Relaxed structures: Cu5Zn8 with Pd on 2 of 10 Cu sites

The cell and atoms relaxed within their starting symmetry. The learned potential PET-MAD chose the sites of any additives.

The crystal (Cu8Pd2Zn16), relaxed in r2SCAN:
{"group": "Cm", "cell": {"a": 8.775, "b": 12.483, "c": 7.56, "beta": 124.44}, "sites": [["Cu", "2a", 0.0002, 0, 0.6545], ["Cu", "2a", 0.1425, 0.5, 0.9992], ["Cu", "2a", 0.3502, 0, 0.344], ["Cu", "2a", 0.3555, 0, 0.9979], ["Cu", "4b", 0.3223, 0.3285, 0.9948], ["Cu", "4b", 0.327, 0.3258, 0.6524], ["Pd", "4b", 0.1773, 0.1789, 0.3573], ["Zn", "2a", 0.1543, 0.5, 0.3693], ["Zn", "2a", 0.2797, 0, 0.6239], ["Zn", "2a", 0.2797, 0.5, 0.7797], ["Zn", "2a", 0.4948, 0.5, 0.2155], ["Zn", "4b", 0.0163, 0.3606, 0.6561], ["Zn", "4b", 0.0351, 0.3132, 0.0044], ["Zn", "4b", 0.108, 0.1077, 0.9966], ["Zn", "4b", 0.1771, 0.1734, 0.7212], ["Zn", "4b", 0.3623, 0.3583, 0.3502], ["Zn", "4b", 0.4461, 0.1718, 0.275]]}
